Relaxed point defects in In2Te (P-3m1)

Each is one defect in a periodic cell, named by the atoms that it adds and removes. Nearby atoms may have rearranged, and its site needn't be the most stable one. Unless it was free, the lattice is the bulk crystal's, which may come from another functional.

One interstitial As atom (AsIn48Te24), relaxed in r2SCAN+rVV10 with the lattice free:
73
Lattice="0 -0.0306 11.1228 12.9753 7.6006 -0.0269 -12.9753 7.6006 -0.027" pbc="T T T"
Te -6.458 3.804 0.003
Te 6.461 3.804 0.003
Te -2.168 11.401 0.042
Te 2.17 11.401 0.042
In 0.001 2.638 1.677
In -4.261 2.59 1.775
In 4.264 2.59 1.775
In -2.149 6.294 1.758
In 2.152 6.294 1.758
In -10.844 6.382 1.83
In -6.509 6.377 1.784
In 6.512 6.377 1.784
In 10.847 6.382 1.83
In 0.001 9.928 1.786
In -4.348 10.122 1.804
In 4.351 10.122 1.804
In 0.001 12.416 3.458
In -2.241 1.32 3.565
In 2.244 1.32 3.565
In -8.677 5.072 3.684
In -4.367 5.107 3.662
In 0.001 5.063 3.721
In 4.37 5.107 3.662
In -2.22 8.774 3.688
In 2.223 8.774 3.688
In -6.575 8.908 3.666
In 6.577 8.908 3.666
In -4.296 12.672 3.657
As 0.001 1.346 5.053
Te -6.493 3.818 5.517
Te 6.496 3.818 5.517
Te -8.783 7.616 5.507
Te -4.448 7.612 5.506
Te 0.001 7.608 5.526
Te 4.451 7.612 5.506
Te 8.786 7.616 5.507
Te -2.235 11.235 5.455
Te 2.238 11.235 5.455
Te -2.265 4.007 5.569
Te 2.267 4.007 5.569
Te 0.001 14.157 5.823
In -2.237 6.432 7.345
In 2.24 6.432 7.345
In -4.366 10.103 7.331
In 0.001 10.145 7.314
In 4.368 10.103 7.331
In -4.303 2.554 7.363
In 4.306 2.554 7.363
In 0.001 2.661 7.409
In -6.572 6.329 7.354
In 6.575 6.329 7.354
In -10.601 6.227 7.55
In 10.604 6.227 7.55
In 0.001 5.127 9.136
In -2.113 1.235 9.194
In 2.116 1.235 9.194
In -4.377 5.089 9.227
In 4.38 5.089 9.227
In -2.169 8.913 9.24
In 2.172 8.913 9.24
In -6.509 8.855 9.251
In 6.512 8.855 9.251
In -4.385 12.536 9.325
In 4.388 12.536 9.325
In 0.001 12.603 9.297
Te -2.176 3.797 10.943
Te 2.179 3.798 10.943
Te 0.001 7.559 11.019
Te 0.001 -0.012 11.087
Te -8.665 7.583 11.079
Te -4.31 7.592 11.074
Te 4.313 7.592 11.074
Te 8.668 7.583 11.079
